Relaxed structures: F-43m BN(110) on Pm-3m LaAlO3(100)

6 cells of BN(110) on 4 of LaAlO3(100), with [001] along [010]; the film is strained by +4.5% and −1.4% in the plane and −0.6% along its normal. The learned potential PET-MAD placed the film on the substrate, for up to three pairs of terminations. DFT then relaxed up to 6 Å on each side of the interface, with the rest of the substrate held and the rest of the film rigid, and the same atoms of each slab alone.

The interface (20 Al, 66 B, 20 La, 66 N and 60 O atoms), relaxed in r2SCAN+rVV10:
232
Lattice="7.5497 0 0 0 7.5497 0 0 0 46.08" pbc="T T F"
Al 5.663 1.917 7.014
O 0.111 2.016 6.96
O 3.663 2.019 6.959
O 0.109 5.532 6.96
O 3.662 5.53 6.959
Al 5.663 5.633 7.014
O 5.662 7.549 6.971
Al 1.887 1.713 7.119
O 5.663 3.774 7.06
Al 1.886 5.838 7.12
O 1.888 0 7.249
La 3.849 0.001 8.841
La 7.475 0.002 8.84
La 3.841 3.777 8.835
La 7.483 3.776 8.835
O 5.661 1.831 8.856
O 1.887 2.134 8.864
O 1.887 5.41 8.863
O 5.661 5.715 8.856
O 1.886 7.548 10.629
Al 1.888 1.913 10.746
O 3.782 1.868 10.744
O 7.543 1.874 10.744
O 5.661 3.774 10.714
Al 1.888 5.634 10.746
O 3.781 5.678 10.744
O 7.543 5.672 10.744
Al 5.662 1.879 10.765
Al 5.662 5.668 10.764
O 5.666 7.549 10.774
O 1.892 3.774 10.88
La 0 0 12.627
La 3.775 0 12.627
O 1.887 1.887 12.627
O 5.662 1.887 12.627
La 0 3.775 12.627
La 3.775 3.775 12.627
O 1.887 5.662 12.627
O 5.662 5.662 12.627
O 1.887 0 14.514
O 5.662 0 14.514
O 0 1.887 14.514
Al 1.887 1.887 14.514
O 3.775 1.887 14.514
Al 5.662 1.887 14.514
O 1.887 3.775 14.514
O 5.662 3.775 14.514
O 0 5.662 14.514
Al 1.887 5.662 14.514
O 3.775 5.662 14.514
Al 5.662 5.662 14.514
La 0 0 16.402
La 3.775 0 16.402
O 1.887 1.887 16.402
O 5.662 1.887 16.402
La 0 3.775 16.402
La 3.775 3.775 16.402
O 1.887 5.662 16.402
O 5.662 5.662 16.402
O 1.887 0 18.289
O 5.662 0 18.289
O 0 1.887 18.289
Al 1.887 1.887 18.289
O 3.775 1.887 18.289
Al 5.662 1.887 18.289
O 1.887 3.775 18.289
O 5.662 3.775 18.289
O 0 5.662 18.289
Al 1.887 5.662 18.289
O 3.775 5.662 18.289
Al 5.662 5.662 18.289
La 3.79 0 20.169
La 7.53 0 20.162
O 5.672 1.855 20.188
O 1.881 2.011 20.188
La 3.773 3.775 20.181
La 7.548 3.775 20.178
O 1.881 5.539 20.188
O 5.673 5.694 20.188
O 1.853 0 21.799
O 5.624 3.775 22.022
O 5.704 0 22.114
O 0.004 1.924 22.105
Al 1.894 1.863 22.08
O 3.776 1.856 22.065
Al 5.662 1.908 22.11
O 0.003 5.625 22.106
Al 5.662 5.642 22.11
Al 1.894 5.687 22.08
O 3.776 5.694 22.064
O 1.929 3.775 22.293
La 0.076 0 23.851
La 3.787 0.001 23.872
O 1.906 1.499 23.952
O 5.624 1.95 24.041
La 0.001 3.775 23.998
La 3.761 3.776 23.993
O 5.623 5.599 24.041
O 1.907 6.05 23.952
O 1.772 3.774 25.336
B 2.468 3.775 26.53
N 7.056 7.548 26.543
N 3.37 2.504 26.59
N 7.06 2.527 26.596
N 3.373 5.044 26.59
N 7.062 5.021 26.596
N 3.326 7.548 26.556
B 2.644 1.283 26.75
B 6.36 1.272 26.783
B 2.643 6.264 26.75
B 6.359 6.275 26.783
B 6.367 3.775 26.851
B 0.573 0.002 27.748
N 1.476 1.262 27.747
N 1.472 6.29 27.745
B 4.338 0.002 27.772
N 5.244 1.257 27.788
B 0.575 2.532 27.768
B 4.311 2.52 27.77
N 1.47 3.771 27.819
N 5.232 3.774 27.805
B 0.579 5.014 27.766
B 4.314 5.03 27.77
N 5.244 6.296 27.789
B 2.452 1.259 29.095
B 6.229 1.258 29.102
N 3.377 2.514 29.095
N 7.158 2.513 29.097
B 2.429 3.775 29.072
B 6.225 3.776 29.114
N 3.378 5.037 29.095
N 7.161 5.037 29.094
B 2.449 6.288 29.093
B 6.229 6.29 29.102
N 3.384 7.547 29.083
N 7.168 7.549 29.08
N 1.494 1.256 30.348
N 5.269 1.256 30.348
B 0.551 2.515 30.348
B 4.325 2.515 30.348
N 1.494 3.773 30.348
N 5.269 3.773 30.348
B 0.551 5.031 30.348
B 4.325 5.031 30.348
N 1.494 6.29 30.348
N 5.269 6.29 30.348
B 0.551 7.548 30.348
B 4.325 7.548 30.348
B 2.438 1.256 31.617
B 6.213 1.256 31.617
N 3.382 2.515 31.617
N 7.157 2.515 31.617
B 2.438 3.773 31.617
B 6.213 3.773 31.617
N 3.382 5.031 31.617
N 7.157 5.031 31.617
B 2.438 6.29 31.617
B 6.213 6.29 31.617
N 3.382 7.548 31.617
N 7.157 7.548 31.617
N 1.494 1.256 32.886
N 5.269 1.256 32.886
B 0.551 2.515 32.886
B 4.325 2.515 32.886
N 1.494 3.773 32.886
N 5.269 3.773 32.886
B 0.551 5.031 32.886
B 4.325 5.031 32.886
N 1.494 6.29 32.886
N 5.269 6.29 32.886
B 0.551 7.548 32.886
B 4.325 7.548 32.886
B 2.438 1.256 34.155
B 6.213 1.256 34.155
N 3.382 2.515 34.155
N 7.157 2.515 34.155
B 2.438 3.773 34.155
B 6.213 3.773 34.155
N 3.382 5.031 34.155
N 7.157 5.031 34.155
B 2.438 6.29 34.155
B 6.213 6.29 34.155
N 3.382 7.548 34.155
N 7.157 7.548 34.155
N 1.494 1.256 35.424
N 5.269 1.256 35.424
B 0.551 2.515 35.424
B 4.325 2.515 35.424
N 1.494 3.773 35.424
N 5.269 3.773 35.424
B 0.551 5.031 35.424
B 4.325 5.031 35.424
N 1.494 6.29 35.424
N 5.269 6.29 35.424
B 0.551 7.548 35.424
B 4.325 7.548 35.424
B 2.445 1.258 36.663
B 6.22 1.258 36.663
N 3.383 2.514 36.678
N 7.157 2.514 36.678
B 2.445 3.774 36.663
B 6.22 3.774 36.663
N 3.383 5.031 36.678
N 7.157 5.031 36.678
B 2.445 6.291 36.663
B 6.22 6.291 36.663
N 3.383 7.548 36.678
N 7.157 7.548 36.678
N 1.464 1.256 37.995
N 5.239 1.256 37.995
B 0.558 2.515 38.008
B 4.332 2.515 38.008
N 1.464 3.773 37.995
N 5.239 3.773 37.995
B 0.558 5.032 38.008
B 4.332 5.032 38.008
N 1.464 6.29 37.995
N 5.239 6.29 37.995
B 0.558 7.548 38.008
B 4.332 7.548 38.008
B 2.63 1.257 38.97
B 6.405 1.257 38.97
B 2.63 3.774 38.97
B 6.405 3.774 38.97
B 2.63 6.29 38.97
B 6.405 6.29 38.97
N 3.308 2.516 39.181
N 7.083 2.516 39.181
N 3.308 5.032 39.181
N 7.083 5.032 39.181
N 3.308 7.549 39.181
N 7.083 7.549 39.181

The strained slab of F-43m BN(110) alone (66 B and 66 N atoms), relaxed in r2SCAN+rVV10:
132
Lattice="7.5497 0 0 0 7.5497 0 0 0 25.6" pbc="T T F"
N 3.318 0 6.506
N 3.319 2.515 6.504
N 7.091 2.514 6.503
N 3.316 5.032 6.504
N 7.091 5.032 6.506
N 7.088 7.549 6.505
B 2.633 1.258 6.703
B 6.406 1.258 6.703
B 2.635 3.773 6.704
B 6.408 3.773 6.704
B 2.634 6.291 6.703
B 6.407 6.289 6.705
N 1.478 1.256 7.687
N 5.255 1.257 7.691
B 0.575 2.514 7.66
B 4.349 2.515 7.667
N 1.479 3.771 7.686
N 5.253 3.774 7.687
B 0.576 5.03 7.664
B 4.348 5.032 7.665
N 1.479 6.29 7.686
N 5.253 6.289 7.69
B 0.574 7.548 7.663
B 4.35 7.548 7.668
N 3.394 0.003 9.009
B 2.46 1.26 9.016
B 6.24 1.259 9.019
N 3.395 2.518 9.008
N 7.175 2.519 9.002
B 2.461 3.777 9.016
B 6.237 3.776 9.017
N 3.396 5.035 9.007
N 7.172 5.035 9.005
B 2.461 6.293 9.016
B 6.237 6.293 9.018
N 7.173 7.549 9.005
B 0.56 0 10.263
B 4.334 0 10.263
N 1.503 1.258 10.263
N 5.278 1.258 10.263
B 0.56 2.516 10.263
B 4.334 2.516 10.263
N 1.503 3.774 10.263
N 5.278 3.774 10.263
B 0.56 5.033 10.263
B 4.334 5.033 10.263
N 1.503 6.291 10.263
N 5.278 6.291 10.263
N 3.391 0 11.532
N 7.165 0 11.532
B 2.447 1.258 11.532
B 6.222 1.258 11.532
N 3.391 2.516 11.532
N 7.165 2.516 11.532
B 2.447 3.774 11.532
B 6.222 3.774 11.532
N 3.391 5.033 11.532
N 7.165 5.033 11.532
B 2.447 6.291 11.532
B 6.222 6.291 11.532
B 0.56 0 12.801
B 4.334 0 12.801
N 1.503 1.258 12.801
N 5.278 1.258 12.801
B 0.56 2.516 12.801
B 4.334 2.516 12.801
N 1.503 3.774 12.801
N 5.278 3.774 12.801
B 0.56 5.033 12.801
B 4.334 5.033 12.801
N 1.503 6.291 12.801
N 5.278 6.291 12.801
N 3.391 0 14.07
N 7.165 0 14.07
B 2.447 1.258 14.07
B 6.222 1.258 14.07
N 3.391 2.516 14.07
N 7.165 2.516 14.07
B 2.447 3.774 14.07
B 6.222 3.774 14.07
N 3.391 5.033 14.07
N 7.165 5.033 14.07
B 2.447 6.291 14.07
B 6.222 6.291 14.07
B 0.56 0 15.339
B 4.334 0 15.339
N 1.503 1.258 15.339
N 5.278 1.258 15.339
B 0.56 2.516 15.339
B 4.334 2.516 15.339
N 1.503 3.774 15.339
N 5.278 3.774 15.339
B 0.56 5.033 15.339
B 4.334 5.033 15.339
N 1.503 6.291 15.339
N 5.278 6.291 15.339
B 2.454 1.259 16.578
B 6.229 1.259 16.578
N 3.392 2.516 16.593
N 7.166 2.516 16.593
B 2.454 3.776 16.578
B 6.229 3.776 16.578
N 3.392 5.032 16.593
N 7.166 5.032 16.593
B 2.454 6.292 16.578
B 6.229 6.292 16.578
N 3.392 7.549 16.593
N 7.166 7.549 16.593
B 0.567 0 17.923
B 4.341 0 17.923
N 1.473 1.258 17.91
N 5.248 1.258 17.91
B 0.567 2.516 17.923
B 4.341 2.516 17.923
N 1.473 3.774 17.91
N 5.248 3.774 17.91
B 0.567 5.033 17.923
B 4.341 5.033 17.923
N 1.473 6.291 17.91
N 5.248 6.291 17.91
B 2.639 1.258 18.885
B 6.414 1.258 18.885
B 2.639 3.775 18.885
B 6.414 3.775 18.885
B 2.639 6.292 18.885
B 6.414 6.292 18.885
N 3.317 0.001 19.095
N 7.092 0.001 19.095
N 3.317 2.517 19.095
N 7.092 2.517 19.095
N 3.317 5.034 19.095
N 7.092 5.034 19.095

The interface (20 Al, 66 B, 20 La, 66 N and 60 O atoms), relaxed in r2SCAN+rVV10:
232
Lattice="7.5497 0 0 0 7.5497 0 0 0 46.08" pbc="T T F"
O 5.663 3.775 6.641
O 1.887 1.883 7.947
La 3.934 3.773 7.934
La 7.397 3.777 7.932
O 1.878 5.673 7.947
O 5.656 1.515 8.095
O 5.662 6.032 8.097
La 3.807 -0.001 8.214
La 7.521 7.549 8.215
O 5.663 3.773 9.726
O 1.889 0 9.913
O 0 1.873 9.928
Al 1.887 1.929 9.878
O 3.774 1.874 9.931
Al 1.886 5.62 9.878
O 0 5.674 9.932
O 3.774 5.673 9.928
Al 5.662 1.863 9.957
O 1.887 3.775 10.012
Al 5.662 5.685 9.957
O 5.662 7.548 10.219
La 3.739 0.002 11.849
O 1.886 1.855 11.826
O 5.664 2.01 11.828
La 0.015 3.777 11.819
La 3.756 3.777 11.818
O 5.661 5.537 11.828
O 1.888 5.694 11.827
La 0.033 0.003 11.85
O 1.887 0 13.715
O 5.662 0 13.715
O 0 1.887 13.715
Al 1.887 1.887 13.715
O 3.775 1.887 13.715
Al 5.662 1.887 13.715
O 1.887 3.775 13.715
O 5.662 3.775 13.715
O 0 5.662 13.715
Al 1.887 5.662 13.715
O 3.775 5.662 13.715
Al 5.662 5.662 13.715
La 0 0 15.603
La 3.775 0 15.603
O 1.887 1.887 15.603
O 5.662 1.887 15.603
La 0 3.775 15.603
La 3.775 3.775 15.603
O 1.887 5.662 15.603
O 5.662 5.662 15.603
O 1.887 0 17.49
O 5.662 0 17.49
O 0 1.887 17.49
Al 1.887 1.887 17.49
O 3.775 1.887 17.49
Al 5.662 1.887 17.49
O 1.887 3.775 17.49
O 5.662 3.775 17.49
O 0 5.662 17.49
Al 1.887 5.662 17.49
O 3.775 5.662 17.49
Al 5.662 5.662 17.49
La 0 0 19.377
La 3.775 0 19.377
O 1.887 1.887 19.377
O 5.662 1.887 19.377
La 0 3.775 19.377
La 3.775 3.775 19.377
O 1.887 5.662 19.377
O 5.662 5.662 19.377
O 1.886 0 21.178
O 1.897 3.775 21.241
O 5.656 3.775 21.16
Al 1.886 1.897 21.252
O 3.787 1.861 21.293
Al 5.665 1.924 21.292
O 7.539 1.874 21.298
Al 5.665 5.625 21.293
Al 1.886 5.653 21.252
O 3.787 5.688 21.293
O 7.539 5.676 21.298
O 5.678 0 21.38
La 0.109 0 23.088
La 3.719 0 23.09
O 1.882 1.821 23.125
O 1.882 5.728 23.125
La 0.036 3.775 23.227
La 3.712 3.775 23.182
O 5.641 2.168 23.313
O 5.641 5.381 23.313
O 5.734 0 24.57
O 1.874 3.775 24.55
O 1.977 0 24.697
Al 5.67 1.689 25.135
Al 1.937 1.891 25.085
Al 1.938 5.659 25.085
Al 5.67 5.86 25.135
O 3.766 2.199 25.354
O 7.377 2.265 25.41
O 3.767 5.349 25.355
O 7.377 5.284 25.41
B 4.254 2.515 26.842
N 5.103 3.773 26.815
B 4.254 5.031 26.843
N 5.148 1.246 26.934
N 1.363 1.277 26.897
B 0.445 2.527 26.863
N 1.273 3.774 26.919
B 0.444 5.021 26.863
N 1.361 6.272 26.896
N 5.147 6.301 26.935
B 0.673 0 27.104
B 4.425 7.549 27.149
B 2.271 3.774 28.049
B 6.062 3.774 28.04
B 2.346 1.283 28.093
B 6.132 1.272 28.115
N 3.243 2.52 28.063
N 7.006 2.516 28.086
N 3.243 5.028 28.063
N 7.005 5.032 28.087
B 2.345 6.264 28.091
B 6.13 6.276 28.117
N 3.264 7.547 28.079
N 7.065 7.548 28.08
B 4.241 0 29.417
N 1.396 1.256 29.385
N 5.168 1.253 29.392
B 0.438 2.526 29.371
B 4.212 2.525 29.364
N 1.378 3.774 29.394
N 5.148 3.772 29.369
B 0.438 5.022 29.371
B 4.212 5.021 29.364
N 1.396 6.292 29.385
N 5.165 6.295 29.393
B 0.471 7.549 29.405
N 3.271 -0.001 30.642
N 7.046 -0.001 30.642
B 2.327 1.258 30.642
B 6.102 1.258 30.642
N 3.271 2.516 30.642
N 7.046 2.516 30.642
B 2.327 3.774 30.642
B 6.102 3.774 30.642
N 3.271 5.032 30.642
N 7.046 5.032 30.642
B 2.327 6.291 30.642
B 6.102 6.291 30.642
B 0.44 -0.001 31.911
B 4.215 -0.001 31.911
N 1.383 1.258 31.911
N 5.158 1.258 31.911
B 0.44 2.516 31.911
B 4.215 2.516 31.911
N 1.383 3.774 31.911
N 5.158 3.774 31.911
B 0.44 5.032 31.911
B 4.215 5.032 31.911
N 1.383 6.291 31.911
N 5.158 6.291 31.911
N 3.271 -0.001 33.18
N 7.046 -0.001 33.18
B 2.327 1.258 33.18
B 6.102 1.258 33.18
N 3.271 2.516 33.18
N 7.046 2.516 33.18
B 2.327 3.774 33.18
B 6.102 3.774 33.18
N 3.271 5.032 33.18
N 7.046 5.032 33.18
B 2.327 6.291 33.18
B 6.102 6.291 33.18
B 0.44 -0.001 34.449
B 4.215 -0.001 34.449
N 1.383 1.258 34.449
N 5.158 1.258 34.449
B 0.44 2.516 34.449
B 4.215 2.516 34.449
N 1.383 3.774 34.449
N 5.158 3.774 34.449
B 0.44 5.032 34.449
B 4.215 5.032 34.449
N 1.383 6.291 34.449
N 5.158 6.291 34.449
N 3.271 -0.001 35.718
N 7.046 -0.001 35.718
B 2.327 1.258 35.718
B 6.102 1.258 35.718
N 3.271 2.516 35.718
N 7.046 2.516 35.718
B 2.327 3.774 35.718
B 6.102 3.774 35.718
N 3.271 5.032 35.718
N 7.046 5.032 35.718
B 2.327 6.291 35.718
B 6.102 6.291 35.718
B 0.447 0.001 36.958
B 4.222 0.001 36.958
N 1.384 1.257 36.972
N 5.159 1.257 36.972
B 0.447 2.517 36.958
B 4.222 2.517 36.958
N 1.384 3.774 36.972
N 5.159 3.774 36.972
B 0.447 5.034 36.958
B 4.222 5.034 36.958
N 1.384 6.29 36.972
N 5.159 6.29 36.972
B 2.334 1.258 38.303
B 6.109 1.258 38.303
N 3.241 2.516 38.289
N 7.016 2.516 38.289
B 2.334 3.774 38.303
B 6.109 3.774 38.303
N 3.241 5.032 38.289
N 7.016 5.032 38.289
B 2.334 6.291 38.303
B 6.109 6.291 38.303
N 3.241 7.549 38.289
N 7.016 7.549 38.289
B 0.632 0 39.264
B 4.407 0 39.264
B 0.632 2.517 39.264
B 4.407 2.517 39.264
B 0.632 5.033 39.264
B 4.407 5.033 39.264
N 1.31 1.259 39.475
N 5.085 1.259 39.475
N 1.31 3.775 39.475
N 5.085 3.775 39.475
N 1.31 6.292 39.475
N 5.085 6.292 39.475

The interface (20 Al, 66 B, 20 La, 66 N and 60 O atoms), relaxed in r2SCAN+rVV10:
232
Lattice="7.5497 0 0 0 7.5497 0 0 0 48" pbc="T T F"
O 5.934 1.886 7.352
O 5.935 5.662 7.352
La 7.214 0.001 7.562
La 7.213 3.775 7.562
O 1.81 0 9.043
O 1.813 3.774 9.044
O 0.097 1.887 9.198
Al 5.506 1.888 9.195
O 0.097 5.66 9.197
Al 5.505 5.664 9.194
O 5.719 0 9.336
O 5.716 3.775 9.335
Al 1.943 1.887 9.381
O 3.734 1.888 9.436
Al 1.943 5.662 9.38
O 3.733 5.665 9.435
La 3.81 0.002 11.126
O 5.708 1.887 11.148
La 3.811 3.779 11.125
O 5.706 5.66 11.148
La 7.515 0.005 11.16
O 1.842 1.884 11.182
La 7.513 3.778 11.16
O 1.843 5.661 11.181
O 1.887 0 13.046
O 5.662 0 13.046
O 0 1.887 13.046
Al 1.887 1.887 13.046
O 3.775 1.887 13.046
Al 5.662 1.887 13.046
O 1.887 3.775 13.046
O 5.662 3.775 13.046
O 0 5.662 13.046
Al 1.887 5.662 13.046
O 3.775 5.662 13.046
Al 5.662 5.662 13.046
La 0 0 14.934
La 3.775 0 14.934
O 1.887 1.887 14.934
O 5.662 1.887 14.934
La 0 3.775 14.934
La 3.775 3.775 14.934
O 1.887 5.662 14.934
O 5.662 5.662 14.934
O 1.887 0 16.821
O 5.662 0 16.821
O 0 1.887 16.821
Al 1.887 1.887 16.821
O 3.775 1.887 16.821
Al 5.662 1.887 16.821
O 1.887 3.775 16.821
O 5.662 3.775 16.821
O 0 5.662 16.821
Al 1.887 5.662 16.821
O 3.775 5.662 16.821
Al 5.662 5.662 16.821
La 0 0 18.708
La 3.775 0 18.708
O 1.887 1.887 18.708
O 5.662 1.887 18.708
La 0 3.775 18.708
La 3.775 3.775 18.708
O 1.887 5.662 18.708
O 5.662 5.662 18.708
O 5.66 0.002 20.576
O 0.011 1.885 20.627
Al 1.885 1.886 20.606
O 3.764 1.89 20.574
Al 5.669 1.889 20.584
O 1.887 3.773 20.619
O 5.664 3.776 20.577
O 0.011 5.665 20.627
Al 1.885 5.66 20.606
O 3.764 5.661 20.574
Al 5.669 5.663 20.584
O 1.891 7.548 20.619
O 5.588 1.894 22.439
O 5.588 5.669 22.439
La 0.065 0.001 22.549
O 1.962 1.878 22.545
La 0.065 3.776 22.549
La 3.733 3.772 22.451
O 1.962 5.653 22.545
La 3.733 7.546 22.451
Al 5.741 1.899 24.209
Al 5.741 5.674 24.209
O 7.513 1.892 24.253
O 7.512 5.666 24.253
O 5.637 0.014 24.394
O 1.962 3.763 24.402
O 5.637 3.789 24.394
O 1.961 7.538 24.402
Al 1.704 1.875 24.594
O 3.903 1.913 24.567
Al 1.704 5.65 24.594
O 3.903 5.688 24.567
La 3.739 0.013 26.015
La 3.739 3.788 26.015
O 2.05 1.75 26.505
O 2.05 5.525 26.504
B 1.817 2.238 27.898
B 1.817 6.012 27.898
N 0.535 3.028 28.052
N 5.564 2.995 28.083
N 0.536 6.804 28.054
N 5.564 6.769 28.082
N 3.109 3.029 28.195
N 3.109 6.804 28.195
B 6.872 2.327 28.278
B 6.873 6.103 28.279
B 4.334 2.317 28.434
B 4.335 6.092 28.434
B 0.58 0.246 29.234
B 0.581 4.018 29.233
B 3.04 0.252 29.336
B 5.598 0.271 29.307
N 1.817 1.161 29.274
N 4.333 1.155 29.335
N 6.847 1.168 29.274
B 3.039 4.027 29.336
B 5.601 4.049 29.306
N 1.815 4.935 29.273
N 4.332 4.929 29.334
N 6.853 4.944 29.276
B 1.8 2.124 30.57
B 6.86 2.143 30.613
N 0.552 3.073 30.595
N 3.07 3.074 30.627
N 5.593 3.084 30.604
B 1.802 5.897 30.569
B 6.863 5.919 30.614
N 0.556 6.848 30.594
N 3.069 6.849 30.627
N 5.593 6.856 30.606
B 4.328 2.156 30.653
B 4.327 5.931 30.653
B 0.557 0.239 31.866
B 3.074 0.239 31.866
B 5.591 0.239 31.866
N 1.816 1.183 31.866
N 4.332 1.183 31.866
N 6.849 1.183 31.866
B 0.557 4.014 31.866
B 3.074 4.014 31.866
B 5.591 4.014 31.866
N 1.816 4.958 31.866
N 4.332 4.958 31.866
N 6.849 4.958 31.866
B 1.816 2.127 33.135
B 4.332 2.127 33.135
B 6.849 2.127 33.135
N 0.557 3.07 33.135
N 3.074 3.07 33.135
N 5.591 3.07 33.135
B 1.816 5.902 33.135
B 4.332 5.902 33.135
B 6.849 5.902 33.135
N 0.557 6.845 33.135
N 3.074 6.845 33.135
N 5.591 6.845 33.135
B 0.557 0.239 34.404
B 3.074 0.239 34.404
B 5.591 0.239 34.404
N 1.816 1.183 34.404
N 4.332 1.183 34.404
N 6.849 1.183 34.404
B 0.557 4.014 34.404
B 3.074 4.014 34.404
B 5.591 4.014 34.404
N 1.816 4.958 34.404
N 4.332 4.958 34.404
N 6.849 4.958 34.404
B 1.816 2.127 35.673
B 4.332 2.127 35.673
B 6.849 2.127 35.673
N 0.557 3.07 35.673
N 3.074 3.07 35.673
N 5.591 3.07 35.673
B 1.816 5.902 35.673
B 4.332 5.902 35.673
B 6.849 5.902 35.673
N 0.557 6.845 35.673
N 3.074 6.845 35.673
N 5.591 6.845 35.673
B 0.557 0.239 36.942
B 3.074 0.239 36.942
B 5.591 0.239 36.942
N 1.816 1.183 36.942
N 4.332 1.183 36.942
N 6.849 1.183 36.942
B 0.557 4.014 36.942
B 3.074 4.014 36.942
B 5.591 4.014 36.942
N 1.816 4.958 36.942
N 4.332 4.958 36.942
N 6.849 4.958 36.942
B 1.817 2.134 38.182
B 4.334 2.134 38.182
B 6.85 2.134 38.182
N 0.557 3.071 38.196
N 3.074 3.071 38.196
N 5.59 3.071 38.196
B 1.817 5.908 38.182
B 4.334 5.908 38.182
B 6.85 5.908 38.182
N 0.557 6.846 38.196
N 3.074 6.846 38.196
N 5.59 6.846 38.196
B 0.558 0.246 39.527
B 3.074 0.246 39.527
B 5.591 0.246 39.527
N 1.815 1.153 39.513
N 4.332 1.153 39.513
N 6.849 1.153 39.513
B 0.558 4.021 39.527
B 3.074 4.021 39.527
B 5.591 4.021 39.527
N 1.815 4.928 39.513
N 4.332 4.928 39.513
N 6.849 4.928 39.513
B 1.816 2.319 40.488
B 4.333 2.319 40.488
B 6.849 2.319 40.488
B 1.816 6.093 40.488
B 4.333 6.093 40.488
B 6.849 6.093 40.488
N 0.558 2.997 40.699
N 3.075 2.997 40.699
N 5.591 2.997 40.699
N 0.558 6.772 40.699
N 3.075 6.772 40.699
N 5.591 6.772 40.699
